Relaxed crystal structures

RhGe4 (P3121), relaxed in r2SCAN:
{"group": "P3_121", "cell": {"a": 6.214, "c": 7.831}, "sites": [["Rh", "3a", 0.3176, 0, "1/3"], ["Ge", "3b", 0.0708, 0, "5/6"], ["Ge", "3b", 0.613, 0, "5/6"], ["Ge", "6c", 0.2223, 0.483, 0.9478]]}

ZrFe2Ge2 (I4/mmm), relaxed in r2SCAN:
{"group": "I4/mmm", "cell": {"a": 3.74, "c": 11.003}, "sites": [["Zr", "2a", 0, 0, 0], ["Fe", "4d", 0, 0.5, 0.25], ["Ge", "4e", 0, 0, 0.391]]}

AcFe2Ge2 (I4/mmm), relaxed in r2SCAN:
{"group": "I4/mmm", "cell": {"a": 4.267, "c": 10.762}, "sites": [["Ac", "2a", 0, 0, 0], ["Fe", "4d", 0, 0.5, 0.25], ["Ge", "4e", 0, 0, 0.364]]}

CaFeGe (P4/nmm), relaxed in r2SCAN:
{"group": "P4/nmm", "origin": 2, "cell": {"a": 4.167, "c": 6.937}, "sites": [["Fe", "2a", 0.75, 0.25, 0], ["Ge", "2c", 0.25, 0.25, 0.2055], ["Ca", "2c", 0.25, 0.25, 0.6726]]}

CoRhGe (Pnma), relaxed in PBEsol:
{"group": "Pnma", "cell": {"a": 5.109, "b": 3.912, "c": 7.51}, "sites": [["Co", "4c", 0.0336, 0.25, 0.2179], ["Rh", "4c", 0.1774, 0.25, 0.5648], ["Ge", "4c", 0.6898, 0.25, 0.6078]]}

AcFe2Ge2 (C2/m), relaxed in r2SCAN:
{"group": "C2/m", "cell": {"a": 6.359, "b": 6.116, "c": 10.14, "beta": 90.15}, "sites": [["Ac", "4i", 0.2468, 0, 0.7459], ["Fe", "4g", 0, 0.2849, 0], ["Fe", "4i", 0.2211, 0, 0.3855], ["Ge", "4h", 0, 0.2737, 0.5], ["Ge", "4i", 0.2325, 0, 0.1289]]}

AcFe2Ge2 (C2/m), relaxed in r2SCAN:
{"group": "C2/m", "cell": {"a": 6.099, "b": 5.956, "c": 6.282, "beta": 120.44}, "sites": [["Ac", "2a", 0, 0, 0], ["Fe", "4h", 0, 0.2845, 0.5], ["Ge", "4i", 0.3444, 0, 0.7308]]}

AcThFe4Ge4 (C2/m), relaxed in r2SCAN:
{"group": "C2/m", "cell": {"a": 5.99, "b": 5.848, "c": 10.677, "beta": 91.54}, "sites": [["Ac", "2a", 0, 0, 0], ["Th", "2d", 0, 0.5, 0.5], ["Fe", "8j", 0.7508, 0.278, 0.2614], ["Ge", "4i", 0.9829, 0, 0.379], ["Ge", "4i", 0.5172, 0, 0.1434]]}
